Relaxed point defects in Tl2Te5O13 (P-1)

Each is one defect in a periodic cell, named by the atoms that it adds and removes. Nearby atoms may have rearranged, and its site needn't be the most stable one. Unless it was free, the lattice is the bulk crystal's, which may come from another functional.

Tl in place of one O atom (O77Te30Tl13, charge +4, atomic moments summing to 0.8 μB), loosely relaxed in r2SCAN+rVV10:
120
Lattice="-9.1845 -8.5173 -0.2194 7.5401 0.4189 10.4964 -11.3229 8.1856 0.0465" pbc="T T T"
Te -9.622 -3.478 0.079
O -10.376 1.33 0.163
O -3.171 1.733 0.237
Te -14.191 4.801 0.212
Tl -18.79 0.246 0.326
Te -7.188 4.939 0.254
O -7.921 -5.553 0.504
O -12.795 2.674 0.505
O -5.69 2.992 0.654
O -12.424 -4.08 0.978
O -5.594 -4.073 1.121
O -10.496 3.983 1.122
Te -10.752 5.875 1.16
Te -13.085 -1.829 1.31
Te -6.213 -1.689 1.282
O -6.445 0.13 1.653
O -10.421 -6.291 1.937
O -13.651 -0.083 1.993
Te -15.943 0.395 2.049
Te -9.481 0.712 2.029
Te -2.56 0.877 2.043
O -8.361 2.237 2.019
O -14.608 -2.628 2.114
O -7.78 -2.3 2.217
O -15.211 2.101 2.222
O -0.896 -2.152 2.277
O -6.537 -7.333 2.378
O -9.415 5.904 2.504
Tl -12.921 2.005 2.634
Tl -6.077 2.046 2.624
Tl -8.205 -5.92 2.738
O -11.907 -2.216 2.746
O -5.005 -2.058 2.706
O -3.837 1.958 2.911
O -10.809 1.653 2.983
Tl -11.619 -4.524 3.103
O -2.438 -4.155 3.24
O -9.404 -4.127 3.192
Tl -4.696 -4.212 3.3
Tl -9.205 3.861 3.378
O -6.931 4.031 3.403
O -15.768 -0.06 3.915
O -8.762 0.154 3.852
O -1.985 0.234 3.928
O -6.896 -4.284 3.991
Te -8.269 -2.892 4.092
Te -1.433 -2.867 4.206
O -11.261 4.121 4.275
Te -5.973 5.375 4.297
O -4.408 4.199 4.428
Te -11.67 -1.034 4.805
Te -4.778 -0.851 4.84
O -13.353 1.403 4.782
O -6.383 1.462 4.763
O 0.405 1.564 4.842
Te 1.992 -0.856 4.914
O -4.625 -5.633 5.037
O -10.806 -2.686 5.121
O -3.975 -2.589 5.085
O -8.957 2.668 5.225
O -2.171 2.809 5.237
O -8.478 5.625 5.19
O -13.372 -1.489 5.466
O -6.478 -1.373 5.483
Te -15.039 0.939 5.472
Te -8.083 0.995 5.453
Te -1.322 1.117 5.491
O 0.303 -1.325 5.614
O -8.521 -4.147 5.958
O -1.681 -4.016 6.007
Te -7.05 -5.349 6.226
Te -11.51 2.931 6.216
Te -4.584 3.121 6.229
O -6.138 4.277 6.159
O -10.999 -0.118 6.406
O -4.109 -0.027 6.437
O 2.698 0.047 6.425
O -6.008 -3.96 6.94
Tl -3.703 -3.72 7.016
O -10.5 4.232 7.128
Tl -8.213 4.452 7.113
O -3.622 4.44 7.163
Tl -1.331 4.616 7.228
O -9.013 -1.785 7.281
O -2.2 -1.632 7.406
O -3.583 -5.924 7.452
O -7.795 2.28 7.528
O -6.711 6.586 7.489
Tl -6.843 -1.921 7.66
O -1.173 2.418 7.723
Tl -0.05 -1.823 7.771
Tl -4.549 6.472 7.836
O -12.122 2.29 8.03
O -4.668 -2.085 8.246
Te -10.287 -0.738 8.171
O 2.138 -1.991 8.254
Te -3.498 -0.596 8.315
Te 3.341 -0.533 8.338
O 1.613 2.681 8.291
O -5.104 2.516 8.376
O -13.733 -0.039 8.52
O -6.419 0.064 8.526
O -2.354 6.372 8.46
O 0.338 0.221 8.575
Te -2.427 -6.395 8.886
Te -6.791 1.818 9.075
Te 0.015 1.969 9.14
O -2.791 -4.093 9.15
O -7.39 4.185 9.317
O -0.45 4.365 9.37
O -7.162 -2.761 9.724
O -0.4 -2.679 9.799
O -4.928 5.559 9.92
O -9.584 -1.441 10.027
Te -3.655 3.322 10.008
Te -5.684 -4.705 10.084
Te 1.25 -4.546 10.118
O -2.857 -1.387 10.145
O 3.927 -1.277 10.176
O -9.317 1.88 10.357

Tl in place of one O atom (O77Te30Tl13, charge -2, atomic moments summing to 0.8 μB), loosely relaxed in r2SCAN+rVV10:
120
Lattice="-9.1845 -8.5173 -0.2194 7.5401 0.4189 10.4964 -11.3229 8.1856 0.0465" pbc="T T T"
Te -9.665 -3.72 0.028
O -8.253 -5.716 0.197
O -17.091 1.283 0.203
O -10.183 1.511 0.226
Te -14.059 4.695 0.227
Te -7.218 4.905 0.266
O -3.509 1.476 0.367
O -12.59 2.849 0.565
O -5.824 3.017 0.729
O -12.541 -4.253 0.962
O -6.122 -4.175 1.131
Te -12.97 -1.899 1.131
Te -6.338 -1.573 1.113
O -6.545 0.304 1.244
O -10.182 4.205 1.156
Te -10.757 6.439 1.213
O -12.892 -0.027 1.329
O -0.161 -0.011 1.405
O -14.995 2.189 1.68
O -8.083 -1.964 1.833
Te -16.009 0.588 1.787
Te -9.46 0.833 2.035
O -8.341 2.391 2.017
O -14.595 -2.365 2.125
O -1.607 2.304 2.09
Te -2.726 0.802 2.174
O -12.251 5.734 2.199
Tl -8.505 -6.871 2.358
O -11.928 -2.288 2.639
O -5.298 -1.767 2.638
Tl -12.968 1.74 2.641
Tl -6.196 1.951 2.697
O -9.586 6.304 2.722
O -5.994 -7.182 2.965
O -9.551 -3.922 3.001
Tl -11.637 -4.538 3.124
O -10.775 1.696 3.059
O -4.032 1.813 3.129
Tl -4.459 -4.18 3.195
Tl -9.146 4.106 3.318
O -13.521 3.817 3.376
O -6.897 4.163 3.362
Tl -7.204 -4.672 3.458
O -14.733 0.332 3.546
Te -8.96 -2.207 3.674
O -8.298 0.438 3.74
O -1.802 0.375 4.009
Te -1.299 -2.915 4.099
Te -5.877 5.513 4.196
O -11.07 4.202 4.363
O -4.402 4.311 4.374
Te -11.673 -0.969 4.807
Te -4.773 -0.856 4.923
Te 1.952 -0.714 5.011
O -6.292 1.632 4.996
O -10.833 -2.668 5.127
O -3.94 -2.55 5.143
O -13.038 1.452 5.133
O -4.316 -5.587 5.154
O -8.838 2.815 5.203
O -8.483 5.784 5.227
Te -14.838 0.909 5.407
O -2.061 2.896 5.352
O -13.354 -1.496 5.501
Te -8.043 1.132 5.527
O 0.425 1.566 5.483
O -6.471 -1.295 5.57
O 0.277 -1.295 5.667
Te -1.387 1.153 5.738
O -1.584 -3.994 6.055
Te -11.46 2.927 6.248
O -6.135 4.346 6.189
O -8.46 -4.214 6.291
O -10.907 -0.121 6.334
Te -4.666 3.107 6.286
Te -7.176 -5.559 6.399
O -4.097 -0.003 6.503
O 2.678 0.078 6.586
Tl -3.741 -3.971 6.925
O -6.005 -4.19 7.097
Tl -8.196 4.509 7.121
O -10.446 4.271 7.176
O -3.646 4.416 7.203
Tl -1.337 4.561 7.185
O -8.996 -1.699 7.284
O -2.218 -1.708 7.428
O -3.503 -6.247 7.503
O -6.664 6.67 7.547
Tl -6.887 -2.096 7.599
O -7.943 2.267 7.607
Tl -0.06 -1.889 7.768
Tl -4.496 6.42 7.846
O -1.288 2.358 7.863
O -12.079 2.342 8.05
O -5.193 2.463 8.146
O -4.704 -2.173 8.156
Te -10.29 -0.734 8.243
O 2.158 -1.955 8.359
Te -3.515 -0.722 8.353
O 1.564 2.315 8.418
O -2.265 6.292 8.375
Te 3.393 -0.531 8.475
O -13.175 -0.128 8.464
O -6.556 0.013 8.48
Te -2.29 -6.56 8.939
O -0.104 0.065 8.854
Te -6.758 1.778 9.029
O -2.922 -4.254 9.088
Te -0.141 1.875 9.302
O -7.272 4.176 9.282
O -0.454 4.292 9.398
O -7.206 -2.857 9.682
O -0.47 -2.888 9.681
O -4.859 5.592 9.906
O -9.602 -1.482 10.02
Te -5.799 -4.89 10.121
Te 1.004 -4.772 10.111
O -2.943 -1.598 10.152
O 4.044 -1.332 10.227
Te -3.394 3.629 10.232

Tl in place of one Te atom (O78Te29Tl13, charge -3), loosely relaxed in r2SCAN+rVV10:
120
Lattice="-9.1845 -8.5173 -0.2194 7.5401 0.4189 10.4964 -11.3229 8.1856 0.0465" pbc="T T T"
Te -9.703 -3.508 0.069
O -17.036 1.299 0.132
O -10.097 1.447 0.216
Te -14.007 4.827 0.247
Te -7.212 4.947 0.248
O -3.356 1.556 0.297
O -8.166 -5.591 0.482
O -12.547 2.757 0.556
O -5.746 2.967 0.665
O -12.482 -4.231 0.972
O -5.807 -4.197 1.062
Te -12.987 -1.893 1.151
Te -6.085 -1.833 1.206
O -10.14 4.149 1.181
Te -10.82 6.544 1.364
O -13.256 -0.094 1.601
O -6.178 0.009 1.626
O 0.212 0.155 1.818
O -10.693 -6.19 1.949
O -1.138 -2.258 1.939
Te -16.349 0.552 1.948
Te -9.482 0.646 2.001
O -15.159 2.011 1.977
O -14.564 -2.508 2.081
Te -2.646 0.815 2.14
O -8.303 2.118 2.144
O -7.639 -2.301 2.247
Tl -8.482 -6.407 2.504
O -4.762 -2.278 2.472
O -11.789 -2.283 2.581
Tl -12.948 1.857 2.569
Tl -6.124 1.968 2.677
O -6.309 -6.63 2.835
O -10.817 1.55 2.935
O -9.696 6.121 2.884
O -3.958 1.856 3.032
O -9.272 -4.288 3.135
Tl -11.579 -4.474 3.177
Tl -4.737 -4.423 3.181
O -13.761 3.825 3.251
O -6.962 4.083 3.325
Tl -9.245 3.951 3.35
O -15.664 -0.048 3.805
O -8.851 -0.008 3.877
Te -8.288 -2.947 4.031
O -1.937 0.3 3.98
O -6.741 -4.082 4.242
Te -5.928 5.412 4.192
O -11.308 3.973 4.293
O -4.43 4.246 4.296
Te -1.77 -3.019 4.378
Tl -4.727 -0.646 4.627
O -13.309 1.261 4.712
Te -11.693 -1.045 4.807
O -6.638 1.567 4.846
Te 2.005 -0.805 4.928
O 0.409 1.643 4.861
O -3.674 -2.977 4.999
O -4.552 -5.697 5.056
O -10.869 -2.743 5.073
O -9.223 2.709 5.208
O -8.449 5.711 5.235
O -2.101 2.845 5.298
Te -15.01 0.834 5.401
O -13.397 -1.557 5.452
Te -8.129 0.649 5.516
O 0.338 -1.274 5.646
O -7.072 -1.047 5.609
Te -1.312 1.132 5.585
O -8.523 -4.101 6.005
Te -11.148 2.964 5.984
Te -7.016 -5.283 6.111
O -1.55 -3.983 6.093
O -6.141 4.333 6.145
Te -4.691 3.017 6.295
O -11.06 -0.213 6.394
O 2.693 0.082 6.513
O -3.575 0.696 6.607
O -5.993 -3.951 6.978
Tl -3.689 -3.829 7.017
O -10.377 4.311 7.069
O -3.63 4.327 7.148
Tl -8.143 4.49 7.161
Tl -1.357 4.573 7.203
O -3.392 -6.055 7.445
O -9.131 -1.754 7.419
O -2.115 -1.426 7.402
O -6.692 6.683 7.483
Tl -6.901 -1.867 7.64
O -4.643 -1.799 7.717
O -8.044 2.299 7.719
Tl -0.017 -1.846 7.769
O -1.135 2.377 7.789
Tl -4.55 6.393 7.818
Te -3.471 -0.358 8.189
O -5.27 2.565 8.16
O 1.651 2.631 8.223
Te -10.447 -0.755 8.308
O -11.942 2.323 8.281
O 2.177 -1.967 8.352
Te 3.347 -0.49 8.378
O -13.291 -0.116 8.463
O -2.383 6.234 8.45
O -6.521 0.13 8.571
O 0.391 0.177 8.698
Te -2.225 -6.498 8.922
O -2.963 -4.068 9.148
Te -6.825 1.909 9.104
Te 0.107 1.966 9.166
O -7.271 4.244 9.327
O -0.445 4.327 9.377
O -7.211 -2.771 9.654
O -0.471 -2.772 9.737
O -4.824 5.496 9.816
Te -5.715 -4.852 10.098
Te 1.006 -4.786 10.119
O -9.676 -1.472 10.097
O -2.938 -1.431 10.214
O 4.109 -1.246 10.173
Te -3.337 3.579 10.262

Tl in place of one Te atom (O78Te29Tl13, charge -1), loosely relaxed in r2SCAN+rVV10:
120
Lattice="-9.1845 -8.5173 -0.2194 7.5401 0.4189 10.4964 -11.3229 8.1856 0.0465" pbc="T T T"
Te -9.668 -3.425 0.047
O -16.961 1.411 0.165
O -10.123 1.506 0.184
Te -14.059 4.788 0.213
Te -7.181 4.986 0.206
O -3.394 1.518 0.435
O -8.093 -5.486 0.499
O -12.582 2.8 0.544
O -5.723 2.995 0.685
O -12.454 -4.244 1.022
Te -12.998 -1.871 1.147
O -5.667 -4.063 1.154
O -10.182 4.203 1.175
Te -6.18 -1.671 1.253
Te -10.768 6.547 1.421
O -13.318 -0.072 1.57
O -6.614 0.119 1.586
O 0.206 0.164 1.857
Te -16.323 0.604 1.979
Te -9.476 0.695 1.976
O -14.564 -2.521 2.06
O -15.157 2.085 2.086
O -8.332 2.193 2.118
O -7.694 -2.337 2.224
O -1.011 -2.315 2.179
Te -2.566 0.626 2.174
O -1.627 2.258 2.373
Tl -8.498 -6.363 2.501
O -11.798 -2.22 2.587
Tl -12.948 1.881 2.56
Tl -6.1 2.035 2.629
O -4.933 -1.951 2.675
O -6.339 -6.644 2.851
O -10.814 1.625 2.918
O -9.576 6.142 2.865
Tl -11.486 -4.37 3.237
O -9.247 -4.29 3.179
O -2.427 -4.276 3.234
O -4.166 1.019 3.168
Tl -4.694 -4.277 3.276
Tl -9.276 3.919 3.319
O -6.978 4.087 3.303
O -15.659 -0.03 3.837
O -8.845 0.069 3.859
O -1.917 0.075 4.015
Te -8.236 -2.907 4.074
O -6.745 -4.12 4.21
Te -1.565 -2.937 4.248
O -4.443 4.107 4.199
Te -5.902 5.371 4.16
O -11.27 4.033 4.341
Tl -4.795 -0.783 4.683
O -13.288 1.309 4.725
Te -11.679 -1.01 4.804
O -6.431 1.393 4.751
Te 2.049 -0.809 4.935
O 0.365 1.594 4.859
O -3.723 -2.786 4.952
O -4.518 -5.655 5.079
O -10.881 -2.735 5.07
O -8.955 2.627 5.15
O -2.213 2.731 5.24
O -8.43 5.685 5.243
O -13.382 -1.518 5.445
O -6.784 -1.343 5.39
Te -14.997 0.86 5.405
Te -8.134 0.904 5.424
O 0.368 -1.271 5.64
Te -1.326 1.079 5.551
O -8.511 -4.103 6.001
O -1.636 -4.062 6.039
Te -7.028 -5.322 6.113
O -6.133 4.275 6.091
Te -11.401 2.952 6.17
O -3.867 0.26 6.339
Te -4.643 3.05 6.279
O -11.051 -0.158 6.389
O 2.739 0.075 6.511
Tl -3.719 -3.809 6.95
O -5.991 -4.017 6.98
O -10.427 4.278 7.084
O -3.623 4.413 7.092
Tl -8.149 4.484 7.138
Tl -1.339 4.626 7.222
O -9.098 -1.715 7.338
O -2.135 -1.57 7.329
O -3.514 -5.998 7.528
Tl -6.889 -1.911 7.523
O -6.674 6.645 7.512
O -7.97 2.291 7.633
O -1.169 2.42 7.736
Tl -0.012 -1.831 7.765
Tl -4.518 6.464 7.832
O -4.655 -1.97 7.923
O -0.712 -5.783 8.048
Te -3.486 -0.495 8.101
O -5.2 2.582 8.169
O 1.623 2.62 8.21
O 2.175 -1.97 8.316
Te -10.376 -0.701 8.272
Te 3.364 -0.505 8.382
O -6.423 0.11 8.405
O -13.396 -0.028 8.481
O -2.355 6.322 8.451
O 0.314 0.201 8.632
Te -2.284 -6.412 8.919
Te -6.763 1.846 9.028
O -2.855 -4.047 9.144
Te 0.056 1.984 9.128
O -7.301 4.196 9.315
O -0.447 4.361 9.355
O -7.19 -2.767 9.595
O -0.415 -2.66 9.781
O -4.864 5.575 9.856
O -9.633 -1.421 10.048
O -2.925 -1.363 10.088
Te -5.663 -4.876 10.153
Te 1.123 -4.653 10.224
O 4.029 -1.282 10.197
Te -3.364 3.626 10.245

Tl in place of one Te atom (O78Te29Tl13, charge -2, atomic moments summing to 0.9 μB), loosely relaxed in r2SCAN+rVV10:
120
Lattice="-9.1845 -8.5173 -0.2194 7.5401 0.4189 10.4964 -11.3229 8.1856 0.0465" pbc="T T T"
Te -9.689 -3.477 0.067
O -17.041 1.337 0.151
O -10.099 1.477 0.218
Te -14.008 4.822 0.232
Te -7.203 4.966 0.229
O -3.387 1.529 0.369
O -8.148 -5.519 0.507
O -12.553 2.786 0.554
O -5.747 2.973 0.668
O -12.492 -4.255 1.024
O -5.74 -4.138 1.086
Te -12.992 -1.886 1.142
Te -6.161 -1.757 1.223
O -10.152 4.178 1.178
Te -10.816 6.54 1.369
O -13.281 -0.083 1.557
O -6.499 0.048 1.627
O 0.167 0.162 1.804
O -1.118 -2.288 1.976
Te -16.355 0.576 1.958
Te -9.468 0.664 2
O -15.165 2.037 2.009
O -14.565 -2.5 2.075
O -7.701 -2.372 2.201
Te -2.608 0.704 2.15
O -8.335 2.171 2.168
O -1.588 2.297 2.299
Tl -8.502 -6.412 2.495
O -11.793 -2.251 2.582
O -4.877 -2.108 2.578
Tl -12.953 1.865 2.553
Tl -6.13 2.011 2.645
O -6.331 -6.626 2.847
O -10.832 1.53 2.94
O -9.696 6.138 2.889
O -4.091 1.374 3.133
Tl -11.534 -4.412 3.225
Tl -4.726 -4.354 3.187
O -9.266 -4.303 3.174
O -2.45 -4.326 3.229
O -6.98 4.109 3.306
Tl -9.25 3.958 3.358
O -15.67 -0.028 3.818
O -8.827 0.019 3.888
Te -8.276 -2.944 4.035
O -1.938 0.149 3.997
O -6.726 -4.073 4.237
O -4.457 4.151 4.226
Te -5.911 5.402 4.172
O -11.292 3.968 4.31
Te -1.705 -2.993 4.352
Tl -4.77 -0.716 4.725
O -13.294 1.267 4.693
Te -11.677 -1.029 4.798
O -6.575 1.566 4.819
O 0.377 1.594 4.848
Te 2.017 -0.807 4.931
O -3.651 -2.865 4.997
O -4.513 -5.654 5.059
O -10.857 -2.744 5.058
O -9.18 2.663 5.221
O -8.443 5.699 5.236
O -2.17 2.769 5.267
O -13.379 -1.553 5.433
Te -14.998 0.857 5.396
Te -8.119 0.744 5.502
O -6.943 -1.025 5.584
Te -1.328 1.084 5.555
O 0.348 -1.277 5.652
O -8.525 -4.111 5.987
Te -11.205 2.945 6.023
Te -7.017 -5.293 6.118
O -1.571 -4.015 6.065
O -6.136 4.314 6.122
Te -4.675 3.039 6.289
O -11.052 -0.19 6.385
O 2.708 0.08 6.509
O -3.749 0.439 6.47
O -5.996 -3.965 6.979
Tl -3.689 -3.849 6.997
O -10.382 4.293 7.058
O -3.621 4.38 7.097
Tl -8.136 4.484 7.156
Tl -1.348 4.59 7.21
O -9.1 -1.717 7.374
O -2.106 -1.48 7.38
O -3.389 -6.04 7.464
O -6.67 6.687 7.477
Tl -6.889 -1.857 7.636
O -7.973 2.283 7.685
O -4.634 -1.903 7.829
Tl -0.002 -1.85 7.774
O -1.164 2.39 7.77
Tl -4.523 6.434 7.817
Te -3.471 -0.433 8.168
O -5.208 2.591 8.181
O 1.631 2.628 8.208
O 2.191 -1.967 8.337
Te -10.415 -0.728 8.284
O -11.933 2.362 8.259
Te 3.367 -0.493 8.376
O -2.354 6.265 8.438
O -13.282 -0.083 8.468
O -6.398 0.133 8.549
O 0.359 0.186 8.667
Te -2.212 -6.465 8.929
Te -6.766 1.899 9.091
Te 0.079 1.97 9.147
O -2.92 -4.073 9.167
O -7.253 4.23 9.309
O -0.436 4.344 9.359
O -7.193 -2.773 9.645
O -0.447 -2.729 9.76
O -4.821 5.52 9.819
Te -5.691 -4.869 10.134
O -9.642 -1.445 10.066
Te 1.041 -4.731 10.154
O -2.94 -1.407 10.156
O 4.111 -1.247 10.169
Te -3.335 3.604 10.254

Te in place of one O atom (O77Te31Tl12, charge +2), loosely relaxed in r2SCAN+rVV10:
120
Lattice="-9.1845 -8.5173 -0.2194 7.5401 0.4189 10.4964 -11.3229 8.1856 0.0465" pbc="T T T"
Te -9.603 -3.583 0.107
O -10.257 1.42 0.17
Te -14.109 4.756 0.227
O -7.779 -5.782 0.3
O -3.539 1.571 0.297
Te -7.239 5.007 0.268
Te -18.575 0.389 0.367
O -12.656 2.755 0.514
O -5.849 3.057 0.655
O -5.546 -4.077 0.911
O -12.527 -4.176 0.95
O -10.366 4.13 1.08
Te -10.779 5.988 1.232
Te -12.997 -1.829 1.294
Te -6.249 -1.73 1.319
O -10.766 -6.23 1.79
O -6.582 0.033 1.866
O -13.292 -0.112 2.018
O -14.9 2.14 1.986
O -8.343 2.266 2.047
O -7.807 -2.496 2.12
Te -15.969 0.592 2.139
Te -9.45 0.733 2.056
Te -2.784 0.854 2.086
O -14.546 -2.546 2.163
O -0.997 -2.225 2.243
O -11.754 -2.34 2.644
Tl -6.154 2.067 2.638
Tl -8.566 -6.717 2.744
O -5.064 -2.202 2.732
Tl -12.83 2.031 2.669
O -9.532 5.982 2.668
O -5.971 -6.437 2.756
O -10.737 1.759 2.991
Tl -11.59 -4.546 3.098
O -4.016 1.882 3.064
O -9.349 -4.413 3.2
Tl -4.834 -4.435 3.163
O -2.535 -4.16 3.283
Tl -9.224 3.909 3.412
O -6.94 4.102 3.392
O -15.546 -0.001 3.927
O -8.794 0.181 3.879
O -1.914 0.347 3.946
Te -8.357 -3.06 4.048
O -6.823 -4.201 4.212
Te -1.524 -2.885 4.212
O -11.34 4.096 4.238
Te -5.945 5.438 4.274
O -4.396 4.244 4.41
Te -11.662 -1.055 4.746
O -6.413 1.466 4.795
Te -4.817 -0.9 4.864
O -13.253 1.449 4.881
Te 1.992 -0.828 4.961
O -4.485 -5.571 5.107
O -10.834 -2.72 5.103
O -3.985 -2.587 5.147
O -8.93 2.708 5.249
O -8.505 5.654 5.217
O 0.288 1.631 5.262
O -2.299 2.82 5.312
O -13.365 -1.489 5.432
O -6.525 -1.346 5.517
Te -14.959 0.979 5.545
Te -8.098 1.007 5.487
O 0.293 -1.311 5.6
Te -1.469 1.123 5.664
O -8.581 -4.149 5.955
O -1.702 -4.022 6.026
Te -7.08 -5.341 6.126
O -6.118 4.314 6.145
Te -11.542 2.915 6.174
Te -4.562 3.151 6.191
O -10.985 -0.127 6.305
O -4.136 -0.057 6.465
O 2.698 0.031 6.488
O -6.082 -3.995 7.007
Tl -3.775 -3.789 7.01
O -10.531 4.228 7.116
Tl -8.178 4.451 7.104
O -3.621 4.469 7.161
O -9.033 -1.827 7.279
Tl -1.334 4.679 7.26
O -2.203 -1.703 7.406
O -3.643 -5.934 7.522
O -7.72 2.283 7.528
O -6.722 6.532 7.504
Tl -6.859 -1.936 7.658
Tl -0.048 -1.851 7.746
O -1.311 2.457 7.792
Tl -4.535 6.476 7.815
O -12.192 2.163 7.93
Te -10.253 -0.646 8.105
O -11.546 -2.025 8.217
O 1.508 2.589 8.2
O -4.666 -2.129 8.282
O 2.133 -2.001 8.312
Te -3.488 -0.654 8.312
Te 3.387 -0.566 8.395
O -5.01 2.494 8.378
O -14.021 -0.063 8.459
O -6.354 0.057 8.496
O 0.071 0.166 8.645
Te -2.438 -6.458 8.91
Te -6.69 1.814 9.068
Te -0.049 1.966 9.133
O -2.781 -4.136 9.161
O -7.246 4.177 9.275
O -0.508 4.405 9.406
O -7.221 -2.729 9.718
O -0.329 -2.909 9.776
Te 1.255 -4.495 9.918
O -4.852 5.616 9.948
O -9.657 -1.36 10.026
Te -3.55 3.398 9.998
Te -5.811 -4.769 10.082
O -2.737 -1.464 10.166
O 3.978 -1.32 10.197
O -9.351 1.783 10.226

Te in place of one O atom (O77Te31Tl12, charge +4), loosely relaxed in r2SCAN+rVV10:
120
Lattice="-9.1845 -8.5173 -0.2194 7.5401 0.4189 10.4964 -11.3229 8.1856 0.0465" pbc="T T T"
O -16.901 1.639 -0.071
Te -9.665 -3.454 0.042
O -10.234 1.421 0.225
O -3.252 1.74 0.203
Te -7.252 4.97 0.245
Te -14.051 4.915 0.4
O -12.684 2.727 0.55
O -5.75 2.996 0.616
Te -18.714 0.676 0.81
O -12.534 -4.069 0.948
O -5.742 -4.09 1.163
O -10.353 4.104 1.155
Te -12.967 -1.906 1.253
Te -6.264 -1.675 1.33
Te -10.741 6.204 1.294
O -6.507 0.111 1.79
O -10.592 -6.128 1.896
O 0.406 -0.059 1.897
Te -15.459 0.247 1.881
O -13.38 -0.072 2.045
Te -9.438 0.711 2.028
Te -2.584 0.913 2.025
O -14.567 -2.5 2.114
O -8.305 2.223 2.053
O -7.825 -2.328 2.227
O -17.499 0.336 2.223
O -15.077 2.059 2.153
O -12.362 5.83 2.195
Tl -6.078 2.104 2.636
Tl -8.404 -5.834 2.654
O -11.778 -2.28 2.656
O -5.044 -2.099 2.74
Tl -12.817 2.117 2.691
O -9.561 5.95 2.751
O -3.898 1.921 2.929
O -10.724 1.703 3.002
Tl -11.682 -4.511 3.115
Tl -4.745 -4.267 3.297
O -2.525 -4.155 3.323
O -9.46 -4.074 3.283
Tl -9.255 3.851 3.329
O -6.949 4.103 3.338
O -15.562 -0.153 3.762
O -8.776 0.144 3.904
O -1.971 0.292 3.89
O -6.921 -4.27 4.046
Te -8.295 -2.856 4.147
Te -1.458 -2.853 4.197
O -11.344 4.069 4.238
Te -5.958 5.41 4.253
O -4.436 4.222 4.374
Te -11.643 -0.964 4.83
Te -4.781 -0.847 4.828
O -13.334 1.458 4.808
O -6.396 1.488 4.79
O 0.41 1.65 4.822
O -4.717 -5.761 4.926
Te 1.99 -0.806 4.883
O -3.951 -2.557 5.104
O -8.461 5.694 5.143
O -10.764 -2.61 5.151
O -8.933 2.715 5.214
O -2.151 2.839 5.235
Te -15.026 0.881 5.376
O -13.357 -1.448 5.46
O -6.475 -1.36 5.483
Te -8.097 1.014 5.463
Te -1.306 1.156 5.469
O 0.314 -1.3 5.597
O -8.499 -4.065 6.017
O -1.688 -3.957 6.035
O -6.158 4.27 6.114
Te -7.054 -5.332 6.173
Te -11.55 2.945 6.243
Te -4.622 3.102 6.251
O -11.019 -0.044 6.402
O -4.093 0.011 6.421
O 2.711 0.011 6.467
O -5.976 -3.964 6.893
Tl -8.227 4.47 6.949
Tl -3.703 -3.691 7.04
O -10.513 4.269 7.105
O -3.634 4.444 7.129
Tl -1.36 4.638 7.217
O -9.035 -1.672 7.318
O -3.605 -5.942 7.398
O -2.223 -1.611 7.448
O -6.737 6.489 7.536
Tl -6.897 -1.969 7.628
O -7.983 2.371 7.685
O -1.13 2.419 7.689
Tl -0.059 -1.808 7.758
Tl -4.546 6.453 7.802
O -0.845 -5.842 8.007
O -11.547 -2.112 8.194
O -4.712 -2.036 8.237
Te -10.335 -0.663 8.222
O -5.213 2.622 8.198
O 2.14 -2.038 8.318
Te 3.342 -0.568 8.344
Te -3.546 -0.548 8.277
O -6.419 0.109 8.306
O 1.635 2.693 8.271
O -13.762 -0.055 8.487
O 0.381 0.206 8.598
Te -2.48 -6.426 8.851
Te -6.732 1.794 9.001
Te 0.046 1.977 9.116
O -2.919 -4.071 9.165
O -0.493 4.378 9.358
O -7.574 4.192 9.636
O -0.441 -2.796 9.745
O -7.231 -2.716 9.706
O -4.978 5.499 9.83
Te 1.807 -4.309 9.909
Te -5.758 -4.71 10.029
O -9.682 -1.411 10.084
O -2.891 -1.358 10.191
Te -3.485 3.486 10.187
O 3.961 -1.266 10.267
